Relaxed point defects in LiCu4Mg9BeAl5Te20 (I-4)

Each is one defect in a periodic cell, named by the atoms that it adds and removes. Nearby atoms may have rearranged, and its site needn't be the most stable one. Unless it was free, the lattice is the bulk crystal's, which may come from another functional.

Li in place of one Te atom (Al10Be2Cu8Li3Mg18Te39, charge +1), loosely relaxed in r2SCAN+rVV10:
80
Lattice="0 0 12.428 13.8268 0 0 0 13.8268 0" pbc="T T T"
Mg 12.526 4.129 0.046
Cu 2.75 5.614 0.025
Mg 9.604 12.555 0.023
Mg 0.829 9.759 0.468
Te 3.444 10.345 1.429
Te 6.394 2.035 1.523
Te 10.282 3.397 1.457
Te 4.75 6.304 1.513
Te 7.394 11.804 1.517
Te 11.859 13.05 1.523
Te 2.039 0.804 1.588
Te 9.15 7.565 1.609
Te 0.871 4.874 1.682
Li 11.908 8.144 2.148
Al 12.7 10.84 2.752
Al 9.798 5.403 3.029
Al 4.071 8.351 2.997
Al 6.923 0.009 3.108
Mg 11.142 1.327 3.149
Mg 5.607 4.176 3.101
Mg 2.826 12.452 3.145
Al 1.523 2.771 3.208
Mg 8.267 9.768 3.185
Be 0.311 6.32 3.489
Te 11.933 6.187 4.493
Te 1.962 7.692 4.541
Te 10.577 10.489 4.528
Te 7.808 4.946 4.647
Te 6.046 8.912 4.629
Te 0.648 11.605 4.613
Te 8.963 0.527 4.673
Te 13.267 2.244 4.715
Te 4.926 13.313 4.72
Te 3.528 3.373 4.79
Cu 1.35 9.661 6.148
Mg 8.261 2.699 6.228
Cu 12.524 4.223 6.185
Li 6.878 6.927 6.245
Mg 11.124 8.366 6.179
Cu 9.679 12.379 6.18
Mg 0.031 13.791 6.184
Cu 4.225 1.389 6.318
Mg 2.784 5.601 6.255
Mg 5.544 11.106 6.26
Te 10.498 3.501 7.649
Te 2.225 0.588 7.749
Te 3.325 10.332 7.716
Te 11.616 13.214 7.694
Te 0.577 4.973 7.785
Te 8.921 7.804 7.765
Te 13.287 8.971 7.765
Te 7.703 11.918 7.827
Te 6.159 1.968 7.915
Te 4.912 6.148 7.916
Al 10.966 1.431 9.215
Be 6.927 0.01 9.29
Mg 1.38 2.755 9.278
Mg 9.654 5.59 9.297
Al 8.296 9.828 9.323
Mg 12.535 11.154 9.32
Al 2.857 12.381 9.301
Al 5.5 4.069 9.406
Al 0.03 6.991 9.381
Mg 4.045 8.305 9.501
Te 8.855 0.774 10.699
Te 4.995 13.079 10.72
Te 12.989 2.014 10.778
Te 7.568 4.705 10.91
Te 11.826 6.323 10.932
Te 6.3 9.175 10.905
Te 10.341 10.369 10.895
Te 0.856 11.826 10.924
Te 3.439 3.604 10.966
Te 1.852 7.64 11.143
Cu 10.608 8.178 12.07
Cu 8.299 2.681 12.339
Li 0.021 0.071 12.39
Mg 4.216 1.355 12.392
Mg 6.943 6.948 12.377
Cu 5.449 11.141 12.366

Li in place of one Te atom (Al10Be2Cu8Li3Mg18Te39, charge +3), relaxed in r2SCAN+rVV10:
80
Lattice="0 0 12.428 13.8268 0 0 0 13.8268 0" pbc="T T T"
Cu 8.078 2.643 0.014
Mg 1.33 9.614 0.044
Mg 12.418 4.264 0.086
Cu 2.749 5.564 0.06
Cu 11.134 8.333 0.066
Mg 9.552 12.471 0.119
Li 0.398 0.102 0.268
Te 10.156 3.483 1.432
Te 4.771 6.222 1.484
Te 3.568 10.367 1.456
Te 11.927 13.037 1.532
Te 9.162 7.576 1.551
Te 7.428 11.763 1.623
Te 0.771 5.083 1.676
Te 13.054 8.884 1.688
Te 6.29 1.995 1.768
Al 4.075 8.251 2.917
Mg 10.965 1.386 3.033
Al 9.782 5.52 3.056
Be 13.803 7.012 3.113
Mg 5.62 4.256 3.209
Mg 8.24 9.62 3.192
Al 12.385 10.96 3.152
Al 6.927 13.749 3.228
Al 1.21 3.478 3.653
Mg 3.176 11.199 4.064
Te 11.923 6.154 4.511
Te 1.969 7.72 4.473
Te 5.924 9.016 4.645
Te 13.136 2.136 4.658
Te 7.816 5.012 4.717
Te 0.547 11.737 4.666
Te 4.834 13.323 4.745
Te 8.968 0.542 4.756
Te 3.479 3.363 4.824
Te 10.372 10.512 4.765
Cu 1.506 9.75 6.023
Cu 12.558 4.216 6.094
Li 6.978 7.082 6.212
Mg 11.146 8.261 6.176
Mg 0.035 0.03 6.33
Mg 8.288 2.759 6.269
Mg 2.766 5.683 6.255
Cu 9.752 12.477 6.326
Cu 4.243 1.393 6.382
Mg 5.694 11.243 6.371
Te 13.438 8.853 7.618
Te 10.559 3.524 7.676
Te 3.39 10.415 7.693
Te 2.248 0.665 7.797
Te 0.599 4.856 7.756
Te 5.002 6.151 7.77
Te 8.975 7.824 7.84
Te 7.829 11.924 7.937
Te 11.671 13.232 7.901
Te 6.19 1.957 7.953
Mg 12.605 10.882 9.199
Al 10.958 1.541 9.298
Al 5.453 4.135 9.34
Mg 9.67 5.587 9.342
Al 0.037 6.887 9.317
Al 2.903 12.46 9.278
Be 6.973 13.772 9.321
Mg 1.376 2.747 9.373
Mg 4.223 8.294 9.355
Al 8.423 9.822 9.433
Te 5.061 12.981 10.743
Te 8.866 0.769 10.807
Te 7.515 4.655 10.895
Te 11.823 6.417 10.903
Te 2.053 7.461 10.899
Te 6.367 9.146 10.922
Te 0.872 11.876 10.889
Te 13.008 2.004 10.968
Te 3.475 3.554 11.004
Te 10.496 10.355 10.993
Li 12.109 13.124 10.992
Mg 5.387 1.702 11.677
Mg 6.992 6.914 12.419
Cu 5.581 11.084 12.415

Li in place of one Te atom (Al10Be2Cu8Li3Mg18Te39, charge -3), loosely relaxed in r2SCAN+rVV10:
80
Lattice="0 0 12.428 13.8268 0 0 0 13.8268 0" pbc="T T T"
Mg 9.626 12.526 0.011
Li 0.047 13.802 0.041
Mg 4.329 1.285 0.051
Cu 11.045 8.378 0.146
Mg 1.389 9.767 0.101
Mg 6.477 6.526 0.57
Li 3.494 6 0.796
Te 10.488 3.514 1.393
Te 9.034 7.49 1.506
Te 3.542 10.669 1.508
Te 2.034 0.948 1.597
Te 6.522 1.98 1.557
Te 7.495 11.739 1.583
Te 11.856 12.97 1.626
Te 13.055 8.892 1.713
Te 0.92 5.109 1.761
Mg 5.675 4.509 2.611
Al 3.993 8.143 2.562
Al 9.83 5.498 3.012
Mg 11.127 1.412 3.089
Al 6.965 13.792 3.134
Al 1.545 2.978 3.192
Be 0.04 7.006 3.21
Mg 8.236 9.548 3.186
Al 12.414 10.972 3.243
Mg 2.729 12.607 3.227
Te 11.903 6.18 4.532
Te 1.941 7.793 4.539
Te 5.93 8.85 4.508
Te 3.692 3.48 4.607
Te 7.791 4.889 4.555
Te 9.01 0.5 4.706
Te 13.301 2.218 4.653
Te 10.383 10.39 4.803
Te 0.617 11.621 4.8
Te 4.941 13.338 4.771
Cu 12.429 4.182 6.073
Mg 2.761 5.647 6.098
Li 6.909 6.931 6.12
Mg 8.258 2.718 6.182
Mg 5.599 11.022 6.17
Mg 0.08 0.07 6.31
Cu 4.193 1.503 6.281
Cu 1.282 9.566 6.312
Cu 9.597 12.363 6.301
Mg 11.288 8.243 6.357
Te 0.585 4.823 7.583
Te 10.49 3.441 7.656
Te 3.37 10.401 7.701
Te 11.624 13.143 7.709
Te 4.939 6.079 7.819
Te 8.888 7.814 7.762
Te 2.236 0.824 7.877
Te 6.185 1.962 7.9
Te 7.655 11.83 7.944
Te 13.41 8.675 8.022
Al 10.916 1.346 9.214
Al 2.896 12.488 9.236
Mg 9.623 5.584 9.265
Mg 12.539 10.962 9.252
Be 6.912 13.825 9.304
Al 5.606 4.082 9.411
Mg 4.28 8.327 9.369
Al 8.3 9.718 9.496
Mg 1.236 3.093 9.635
Al 0.206 6.224 9.817
Te 8.822 0.769 10.727
Te 5.028 13.048 10.732
Te 12.863 1.84 10.838
Te 0.859 11.872 10.794
Te 7.595 4.772 10.94
Te 11.629 6.463 10.918
Te 10.395 10.322 10.972
Te 3.652 3.577 11.085
Te 2.271 7.581 11.106
Te 6.347 8.971 11.108
Cu 1.452 5.042 11.493
Mg 12.814 4.306 12.144
Cu 8.421 2.764 12.376
Cu 5.559 11.098 12.365

Li in place of one Te atom (Al10Be2Cu8Li3Mg18Te39, charge +2, atomic moments summing to 0.4 μB), relaxed in r2SCAN+rVV10:
80
Lattice="0 0 12.428 13.8268 0 0 0 13.8268 0" pbc="T T T"
Cu 8.074 2.646 0.013
Mg 1.338 9.611 0.042
Mg 12.44 4.297 0.114
Cu 2.739 5.565 0.091
Cu 11.142 8.34 0.059
Mg 9.548 12.476 0.114
Li 0.403 0.137 0.304
Te 10.152 3.489 1.422
Te 4.783 6.205 1.496
Te 9.163 7.58 1.542
Te 3.579 10.357 1.456
Te 11.904 13.05 1.531
Te 7.427 11.765 1.626
Te 0.757 5.077 1.677
Te 13.053 8.912 1.684
Te 6.293 1.998 1.77
Al 4.083 8.238 2.922
Al 9.769 5.517 3.049
Be 13.824 6.999 3.042
Mg 10.933 1.401 3.059
Al 12.386 10.983 3.148
Mg 8.247 9.618 3.19
Al 6.889 13.745 3.235
Mg 5.551 4.225 3.265
Al 0.948 4.055 4.144
Mg 3.144 11.163 4.07
Te 13.187 1.996 4.514
Te 11.925 6.157 4.48
Te 1.984 7.707 4.465
Te 5.948 8.988 4.649
Te 7.808 4.995 4.707
Te 0.53 11.73 4.696
Te 4.804 13.294 4.749
Te 8.933 0.532 4.762
Te 3.447 3.278 4.765
Te 10.376 10.51 4.764
Cu 12.761 4.151 5.911
Cu 1.514 9.73 6.014
Mg 2.8 5.571 6.182
Li 6.983 7.047 6.22
Mg 11.163 8.255 6.168
Mg 0.016 0.07 6.329
Mg 8.313 2.765 6.284
Cu 9.75 12.478 6.328
Cu 4.255 1.41 6.376
Mg 5.697 11.222 6.352
Te 10.645 3.518 7.612
Te 13.447 8.845 7.626
Te 3.394 10.411 7.692
Te 2.252 0.67 7.797
Te 0.624 4.848 7.771
Te 4.987 6.144 7.766
Te 8.986 7.817 7.829
Te 7.821 11.917 7.936
Te 11.67 13.223 7.912
Te 6.203 1.952 7.959
Mg 12.621 10.884 9.205
Al 10.963 1.555 9.282
Al 5.456 4.131 9.337
Mg 9.691 5.548 9.299
Al 0.041 6.871 9.326
Mg 4.216 8.284 9.347
Al 2.897 12.464 9.27
Be 6.977 13.777 9.321
Mg 1.376 2.741 9.393
Al 8.422 9.812 9.425
Te 5.061 12.978 10.737
Te 8.87 0.775 10.802
Te 7.53 4.653 10.88
Te 11.807 6.418 10.888
Te 2.06 7.458 10.901
Te 6.367 9.135 10.917
Te 0.877 11.894 10.907
Te 12.991 2.019 10.974
Te 3.483 3.565 11.012
Te 10.493 10.358 10.985
Li 12.089 13.133 10.995
Mg 5.366 1.696 11.693
Mg 6.991 6.899 12.42
Cu 5.589 11.08 12.409

Li in place of one Te atom (Al10Be2Cu8Li3Mg18Te39, charge -2, atomic moments summing to 0.3 μB), loosely relaxed in r2SCAN+rVV10:
80
Lattice="0 0 12.428 13.8268 0 0 0 13.8268 0" pbc="T T T"
Li 0.038 13.799 0.037
Mg 4.313 1.281 0.051
Cu 11.046 8.388 0.128
Mg 1.362 9.738 0.077
Mg 6.501 6.71 0.498
Li 3.424 5.971 0.742
Te 10.479 3.512 1.391
Te 6.5 2.036 1.548
Te 9.033 7.511 1.51
Te 3.577 10.489 1.513
Te 2.041 0.883 1.607
Te 7.48 11.796 1.572
Te 11.854 12.962 1.622
Te 13.049 8.88 1.709
Te 0.903 5.059 1.752
Mg 5.654 4.485 2.738
Al 4.136 8.106 2.711
Al 9.852 5.506 2.997
Al 6.954 0.014 3.139
Mg 11.126 1.4 3.083
Al 1.531 2.923 3.192
Be 0.054 6.982 3.172
Mg 8.267 9.611 3.161
Al 12.417 10.968 3.239
Mg 2.756 12.508 3.2
Te 7.801 4.919 4.545
Te 11.921 6.18 4.521
Te 2.004 7.758 4.485
Te 3.665 3.468 4.621
Te 5.997 8.868 4.559
Te 9 0.522 4.704
Te 13.288 2.207 4.661
Te 10.388 10.402 4.804
Te 0.629 11.61 4.786
Te 4.923 13.348 4.752
Cu 12.41 4.181 6.073
Mg 2.755 5.633 6.125
Mg 8.241 2.73 6.19
Li 6.923 6.915 6.158
Mg 5.595 11.072 6.194
Mg 0.088 0.061 6.31
Cu 4.194 1.492 6.295
Mg 11.286 8.245 6.346
Cu 1.31 9.557 6.264
Cu 9.599 12.38 6.288
Te 0.572 4.809 7.579
Te 10.467 3.462 7.666
Te 3.369 10.407 7.691
Te 11.624 13.148 7.7
Te 4.937 6.08 7.823
Te 8.899 7.811 7.768
Te 2.236 0.831 7.888
Te 6.174 1.974 7.921
Te 7.665 11.851 7.941
Te 13.432 8.671 7.971
Al 10.91 1.35 9.204
Mg 12.56 10.954 9.223
Al 2.892 12.49 9.237
Be 6.91 0.005 9.318
Mg 9.6 5.591 9.303
Al 5.587 4.093 9.429
Mg 4.263 8.334 9.354
Al 8.328 9.737 9.474
Mg 1.227 3.085 9.641
Al 0.2 6.177 9.824
Te 8.814 0.791 10.728
Te 5.017 13.046 10.741
Te 12.853 1.834 10.837
Te 0.866 11.865 10.802
Te 11.631 6.47 10.915
Te 7.547 4.807 10.997
Te 10.412 10.334 10.959
Te 3.652 3.604 11.134
Te 2.259 7.562 11.087
Te 6.343 9.013 11.068
Cu 1.424 5.003 11.503
Mg 12.775 4.292 12.14
Cu 8.416 2.779 12.373
Cu 5.551 11.103 12.376
Mg 9.632 12.539 12.422

Cu in place of one Te atom (Al10Be2Cu9Li2Mg18Te39, charge -1), relaxed in r2SCAN+rVV10:
80
Lattice="0 0 12.428 13.8268 0 0 0 13.8268 0" pbc="T T T"
Mg 1.016 8.838 0.715
Cu 11.1 9.374 0.886
Te 10.296 3.524 1.438
Te 3.442 10.221 1.412
Te 6.385 2.028 1.507
Te 4.767 6.266 1.499
Te 9.223 7.633 1.485
Te 7.384 11.808 1.491
Te 11.752 13.16 1.549
Te 1.991 0.737 1.566
Te 0.9 4.837 1.62
Cu 12.847 8.495 2.209
Al 12.023 10.783 2.732
Be 0.325 6.871 2.862
Al 9.871 5.584 3.01
Mg 11.055 1.45 3.142
Al 1.478 2.763 3.14
Mg 5.624 4.17 3.11
Al 4.117 8.303 3.053
Mg 8.237 9.688 3.108
Mg 2.656 12.307 3.089
Al 6.873 13.819 3.101
Te 12.039 6.305 4.362
Te 0.379 11.417 4.409
Te 2.031 7.611 4.52
Te 7.847 4.991 4.601
Te 4.831 13.225 4.647
Te 8.89 0.586 4.692
Te 13.241 2.232 4.696
Te 3.513 3.289 4.736
Te 6.087 8.893 4.658
Te 10.254 10.575 4.756
Cu 1.314 9.617 6.026
Mg 13.791 13.656 6.03
Cu 12.48 4.31 6.065
Mg 11.14 8.343 6.111
Mg 8.247 2.779 6.245
Mg 2.765 5.523 6.189
Cu 4.166 1.296 6.286
Li 6.978 6.93 6.266
Mg 5.574 11.106 6.256
Cu 9.581 12.521 6.32
Te 3.293 10.349 7.617
Te 2.133 0.502 7.688
Te 10.511 3.552 7.651
Te 0.548 4.913 7.722
Te 13.296 8.953 7.728
Te 11.629 13.21 7.734
Te 4.946 6.064 7.809
Te 8.985 7.816 7.829
Te 6.125 1.921 7.865
Te 7.67 11.908 7.932
Al 10.981 1.465 9.204
Mg 1.334 2.698 9.227
Be 6.882 0.01 9.314
Al 0.002 6.924 9.335
Mg 4.147 8.297 9.313
Al 2.767 12.323 9.305
Al 5.516 4.03 9.365
Mg 9.79 5.642 9.396
Al 8.383 9.817 9.425
Mg 12.602 11.127 9.368
Te 8.826 0.846 10.668
Te 4.936 13.043 10.708
Te 12.974 2.018 10.819
Te 3.458 3.498 10.897
Te 7.571 4.72 10.864
Te 2.032 7.452 10.913
Te 6.303 9.148 10.887
Te 11.864 6.567 11.011
Te 10.425 10.395 11.007
Te 0.934 11.588 11.008
Li 13.815 13.739 12.323
Mg 4.188 1.294 12.408
Cu 8.314 2.743 12.358
Mg 12.536 4.277 12.388
Cu 2.79 5.495 12.408
Mg 6.978 6.941 12.405
Cu 5.431 11.102 12.359
Mg 9.576 12.634 12.399

Cu in place of one Te atom (Al10Be2Cu9Li2Mg18Te39, charge -3), loosely relaxed in r2SCAN+rVV10:
80
Lattice="0 0 12.428 13.8268 0 0 0 13.8268 0" pbc="T T T"
Mg 4.174 1.307 0.022
Cu 5.315 11.063 0.004
Mg 9.608 12.501 0.045
Mg 12.56 4.319 0.069
Cu 2.749 5.557 0.081
Mg 7.207 7.049 0.119
Mg 0.445 9.235 0.193
Te 3.236 10.224 1.358
Te 6.38 2.036 1.534
Te 10.299 3.528 1.486
Te 4.826 6.345 1.477
Te 9.596 7.729 1.52
Te 7.338 11.774 1.52
Te 1.977 0.721 1.573
Te 11.755 12.953 1.652
Te 0.86 4.945 1.755
Cu 12.712 8.425 1.969
Al 3.982 8.345 3.003
Al 12.345 10.497 2.976
Mg 11.101 1.353 3.069
Al 1.474 2.785 3.123
Mg 5.594 4.217 3.093
Al 9.904 5.6 3.071
Be 13.811 6.941 3.057
Mg 8.352 9.698 3.141
Mg 2.668 12.311 3.107
Al 6.891 13.812 3.112
Te 1.946 7.654 4.535
Te 7.806 5.001 4.601
Te 11.958 6.1 4.628
Te 6.042 8.941 4.552
Te 4.828 13.286 4.649
Te 8.909 0.597 4.677
Te 13.239 2.184 4.678
Te 3.516 3.329 4.738
Te 0.536 11.559 4.657
Te 10.277 10.602 4.869
Mg 11.102 8.313 6.124
Cu 1.399 9.634 6.128
Mg 8.219 2.766 6.218
Cu 12.442 4.131 6.19
Mg 2.747 5.576 6.164
Li 6.892 6.98 6.198
Mg 5.542 11.121 6.2
Mg 0.002 13.753 6.173
Cu 4.214 1.372 6.306
Cu 9.555 12.561 6.367
Te 10.457 3.42 7.694
Te 0.582 4.837 7.725
Te 13.301 8.913 7.727
Te 3.358 10.352 7.704
Te 2.201 0.607 7.753
Te 4.93 6.076 7.827
Te 8.883 7.822 7.791
Te 11.616 13.217 7.79
Te 6.142 1.969 7.94
Te 7.572 11.988 7.9
Al 10.952 1.414 9.319
Mg 9.662 5.588 9.266
Al 0.032 6.874 9.295
Al 2.81 12.385 9.309
Be 6.871 0.029 9.374
Mg 1.341 2.717 9.35
Al 5.506 4.085 9.434
Mg 4.135 8.266 9.397
Al 8.276 9.869 9.355
Mg 12.519 11.047 9.367
Te 8.818 0.775 10.782
Te 11.795 6.376 10.816
Te 4.945 13.055 10.771
Te 12.962 2.03 10.908
Te 7.568 4.762 10.943
Te 1.99 7.462 10.927
Te 6.29 9.136 10.944
Te 10.313 10.335 10.899
Te 0.878 11.711 10.917
Te 3.461 3.554 10.993
Cu 11.725 8.619 12.246
Cu 8.322 2.749 12.39
Li 13.713 13.728 12.426

Cu in place of one Te atom (Al10Be2Cu9Li2Mg18Te39, charge -2, atomic moments summing to 0.4 μB), relaxed in r2SCAN+rVV10:
80
Lattice="0 0 12.428 13.8268 0 0 0 13.8268 0" pbc="T T T"
Mg 7.101 6.986 0.035
Mg 0.627 9.115 0.418
Cu 11.509 9.389 0.724
Te 10.293 3.537 1.447
Te 3.322 10.209 1.359
Te 6.386 2.031 1.508
Te 4.802 6.296 1.465
Te 9.406 7.698 1.48
Te 7.362 11.797 1.48
Te 1.987 0.733 1.561
Te 0.901 4.863 1.645
Te 11.732 13.113 1.601
Cu 12.932 8.497 2.321
Al 12.08 10.713 2.81
Al 9.883 5.605 3.025
Be 0.29 6.849 2.955
Al 4.058 8.32 3
Mg 11.056 1.448 3.131
Al 1.475 2.768 3.129
Mg 5.613 4.193 3.09
Mg 8.273 9.688 3.097
Mg 2.663 12.296 3.079
Al 6.88 13.812 3.092
Te 12.011 6.192 4.465
Te 2.043 7.604 4.544
Te 0.426 11.459 4.476
Te 7.826 5.007 4.591
Te 6.062 8.918 4.588
Te 4.831 13.238 4.636
Te 8.885 0.596 4.686
Te 13.248 2.209 4.688
Te 3.52 3.295 4.724
Te 10.229 10.591 4.802
Cu 1.354 9.621 6.049
Cu 12.456 4.233 6.113
Mg 11.134 8.324 6.082
Mg 13.814 13.675 6.058
Mg 8.231 2.786 6.228
Mg 2.784 5.523 6.195
Li 6.945 6.967 6.229
Mg 5.568 11.104 6.229
Cu 4.183 1.312 6.283
Cu 9.552 12.54 6.337
Te 3.317 10.342 7.642
Te 2.156 0.528 7.695
Te 10.49 3.49 7.664
Te 0.566 4.868 7.713
Te 13.304 8.917 7.705
Te 11.622 13.214 7.729
Te 4.956 6.072 7.827
Te 8.961 7.818 7.804
Te 6.131 1.935 7.885
Te 7.63 11.932 7.926
Al 10.97 1.433 9.239
Be 6.876 0.013 9.332
Mg 1.341 2.691 9.26
Mg 9.772 5.623 9.343
Al 0.018 6.887 9.311
Mg 12.557 11.086 9.317
Al 2.781 12.339 9.297
Al 5.529 4.047 9.388
Mg 4.132 8.282 9.36
Al 8.356 9.827 9.405
Te 8.823 0.812 10.707
Te 4.933 13.041 10.725
Te 12.974 2.004 10.841
Te 3.465 3.514 10.915
Te 7.589 4.735 10.884
Te 11.851 6.508 10.943
Te 2 7.463 10.927
Te 6.303 9.142 10.909
Te 0.882 11.625 10.95
Te 10.42 10.355 10.964
Mg 4.186 1.297 12.413
Cu 8.32 2.742 12.36
Mg 12.543 4.282 12.405
Cu 2.792 5.514 12.422
Cu 5.359 11.08 12.388
Mg 9.594 12.564 12.408
Li 13.769 13.722 12.369

Cu in place of one Mg atom (Al10Be2Cu9Li2Mg17Te40, charge -1), relaxed in r2SCAN+rVV10:
80
Lattice="0 0 12.428 13.8268 0 0 0 13.8268 0" pbc="T T T"
Mg 12.506 4.188 0.018
Mg 6.914 6.914 0.001
Mg 1.324 9.642 0.019
Cu 2.687 5.511 0.064
Cu 11.138 8.318 0.063
Te 6.38 2.026 1.515
Te 10.288 3.411 1.483
Te 4.684 6.303 1.52
Te 9.144 7.525 1.519
Te 3.541 10.415 1.483
Te 7.45 11.8 1.517
Te 1.99 0.865 1.597
Te 11.842 12.965 1.597
Te 0.764 4.971 1.709
Te 13.065 8.859 1.707
Al 9.807 5.475 3.037
Al 4.024 8.353 3.039
Al 6.914 0 3.107
Mg 5.566 4.173 3.1
Be 0.003 6.915 3.103
Mg 8.268 9.655 3.102
Mg 11.167 1.34 3.18
Al 1.383 2.849 3.224
Al 12.448 10.979 3.223
Mg 2.669 12.49 3.177
Te 11.908 6.125 4.526
Te 1.922 7.703 4.528
Te 7.783 4.923 4.622
Te 6.049 8.907 4.623
Te 8.943 0.532 4.681
Te 4.887 13.297 4.685
Te 13.273 2.1 4.802
Te 3.479 3.351 4.751
Te 10.354 10.476 4.753
Te 0.563 11.724 4.796
Cu 12.468 4.157 6.121
Cu 1.36 9.671 6.128
Mg 8.246 2.705 6.238
Mg 2.708 5.583 6.184
Li 6.916 6.915 6.212
Mg 11.122 8.243 6.184
Mg 5.584 11.123 6.241
Cu 0.008 13.823 6.207
Cu 4.161 1.363 6.309
Cu 9.672 12.47 6.308
Te 2.103 0.557 7.626
Te 11.731 13.269 7.624
Te 10.477 3.475 7.673
Te 0.535 4.888 7.741
Te 13.293 8.94 7.742
Te 3.352 10.351 7.677
Te 4.924 6.049 7.801
Te 8.905 7.78 7.804
Te 6.131 1.922 7.901
Te 7.704 11.908 7.898
Al 10.984 1.381 9.201
Mg 1.343 2.666 9.245
Mg 12.489 11.163 9.247
Al 2.851 12.446 9.205
Be 6.92 0 9.324
Mg 9.655 5.562 9.324
Al 0.001 6.913 9.32
Mg 4.174 8.263 9.328
Al 5.478 4.025 9.387
Al 8.353 9.806 9.389
Te 8.865 0.761 10.717
Te 4.973 13.065 10.719
Te 12.967 1.99 10.827
Te 0.864 11.839 10.829
Te 3.414 3.543 10.942
Te 7.526 4.685 10.907
Te 11.801 6.379 10.91
Te 2.025 7.449 10.91
Te 6.304 9.144 10.909
Te 10.416 10.288 10.942
Li 0.002 0.002 12.425
Mg 4.189 1.324 12.407
Cu 8.318 2.688 12.361
Cu 5.51 11.139 12.363
Mg 9.642 12.504 12.41

Cu in place of one Al atom (Al9Be2Cu9Li2Mg18Te40, charge -2), relaxed in r2SCAN+rVV10:
80
Lattice="0 0 12.428 13.8268 0 0 0 13.8268 0" pbc="T T T"
Mg 4.116 1.28 0.033
Mg 6.908 6.9 0.026
Mg 1.337 9.627 0.022
Mg 9.641 12.499 0.005
Li 0.06 13.823 0.01
Mg 12.579 4.234 0.081
Cu 2.641 5.542 0.069
Cu 11.142 8.294 0.052
Te 6.362 2.019 1.513
Te 10.289 3.427 1.455
Te 4.685 6.273 1.518
Te 9.151 7.519 1.521
Te 3.561 10.376 1.481
Te 7.446 11.796 1.53
Te 1.956 0.899 1.586
Te 11.84 12.992 1.591
Te 0.787 4.975 1.731
Te 13.061 8.862 1.688
Al 9.824 5.464 3.041
Be 0.035 6.873 3.039
Al 4.028 8.31 3.036
Mg 2.7 12.572 3.032
Al 6.889 0.009 3.107
Mg 8.264 9.643 3.096
Mg 11.164 1.383 3.193
Cu 1.449 2.91 3.163
Mg 5.512 4.135 3.156
Al 12.418 10.975 3.162
Te 11.921 6.133 4.512
Te 1.937 7.662 4.527
Te 7.79 4.919 4.606
Te 6.06 8.884 4.623
Te 8.927 0.539 4.672
Te 13.264 2.249 4.662
Te 3.474 3.309 4.725
Te 10.357 10.481 4.745
Te 0.627 11.617 4.689
Te 4.871 13.283 4.681
Cu 12.435 4.156 6.135
Mg 2.752 5.485 6.128
Cu 1.387 9.609 6.128
Mg 13.793 0.075 6.155
Mg 8.23 2.713 6.228
Li 6.907 6.883 6.213
Mg 11.116 8.223 6.156
Mg 5.582 11.113 6.206
Cu 4.236 1.422 6.274
Cu 9.61 12.457 6.276
Te 2.224 0.605 7.72
Te 10.451 3.475 7.688
Te 0.54 4.885 7.721
Te 13.284 8.932 7.72
Te 3.362 10.351 7.668
Te 11.604 13.215 7.743
Te 4.919 6.044 7.814
Te 8.905 7.777 7.79
Te 6.161 1.915 7.927
Te 7.675 11.894 7.902
Al 2.878 12.408 9.243
Al 10.956 1.434 9.265
Mg 1.349 2.732 9.308
Mg 9.644 5.565 9.336
Al 0.009 6.9 9.301
Mg 4.179 8.255 9.319
Mg 12.488 11.084 9.294
Be 6.92 13.825 9.335
Al 5.469 4.023 9.4
Al 8.342 9.791 9.382
Te 4.987 13.056 10.734
Te 8.85 0.755 10.75
Te 0.859 11.819 10.821
Te 12.962 1.997 10.851
Te 7.523 4.686 10.916
Te 11.807 6.369 10.886
Te 2.027 7.466 10.878
Te 6.307 9.127 10.909
Te 3.437 3.553 10.981
Te 10.388 10.273 10.959
Cu 8.301 2.693 12.381
Cu 5.518 11.121 12.364

Cu in place of one Al atom (Al9Be2Cu9Li2Mg18Te40, charge -1, atomic moments summing to 0.7 μB), relaxed in r2SCAN+rVV10:
80
Lattice="0 0 12.428 13.8268 0 0 0 13.8268 0" pbc="T T T"
Li 0.09 0.008 0.017
Mg 4.157 1.274 0
Mg 12.559 4.237 0.036
Mg 6.893 6.89 0.021
Mg 1.332 9.627 0.03
Mg 9.653 12.509 0.002
Cu 2.652 5.53 0.067
Cu 11.129 8.306 0.06
Te 6.38 2.013 1.51
Te 10.298 3.439 1.453
Te 4.665 6.263 1.538
Te 9.134 7.52 1.517
Te 3.563 10.377 1.477
Te 7.458 11.793 1.521
Te 2.014 0.913 1.605
Te 11.869 12.999 1.585
Te 0.762 4.993 1.723
Te 13.048 8.865 1.691
Al 9.79 5.469 3.037
Al 4.019 8.319 3.045
Al 6.924 0.003 3.101
Cu 1.433 2.938 3.131
Mg 5.481 4.101 3.137
Be 0 6.896 3.058
Mg 8.261 9.642 3.098
Mg 2.73 12.555 3.054
Mg 11.196 1.396 3.159
Al 12.415 10.979 3.167
Te 11.888 6.139 4.517
Te 1.916 7.668 4.525
Te 7.749 4.905 4.597
Te 6.053 8.879 4.622
Te 8.97 0.544 4.661
Te 13.298 2.289 4.697
Te 10.358 10.483 4.743
Te 0.634 11.62 4.684
Te 4.907 13.281 4.686
Te 3.417 3.278 4.765
Mg 2.694 5.508 6.146
Cu 1.383 9.618 6.133
Mg 0.002 0.061 6.169
Mg 8.236 2.707 6.21
Cu 12.42 4.178 6.152
Li 6.905 6.883 6.212
Mg 11.108 8.237 6.17
Mg 5.591 11.099 6.218
Cu 4.234 1.406 6.28
Cu 9.616 12.459 6.273
Te 2.239 0.597 7.742
Te 10.448 3.473 7.687
Te 0.515 4.889 7.749
Te 13.283 8.943 7.724
Te 3.362 10.338 7.668
Te 11.617 13.224 7.727
Te 4.903 6.022 7.787
Te 8.896 7.778 7.791
Te 6.165 1.909 7.917
Te 7.688 11.891 7.898
Al 10.959 1.428 9.262
Mg 1.344 2.728 9.314
Mg 9.641 5.576 9.332
Al 13.819 6.92 9.312
Mg 4.178 8.236 9.311
Mg 12.488 11.095 9.298
Al 2.887 12.383 9.253
Be 6.924 13.809 9.325
Al 5.474 4.021 9.386
Al 8.342 9.789 9.388
Te 8.85 0.759 10.742
Te 5 13.039 10.728
Te 0.866 11.822 10.83
Te 12.965 1.989 10.854
Te 7.522 4.682 10.907
Te 11.794 6.387 10.892
Te 2.019 7.457 10.889
Te 6.298 9.116 10.903
Te 3.443 3.546 10.972
Te 10.389 10.28 10.961
Cu 8.314 2.696 12.374
Cu 5.527 11.11 12.365
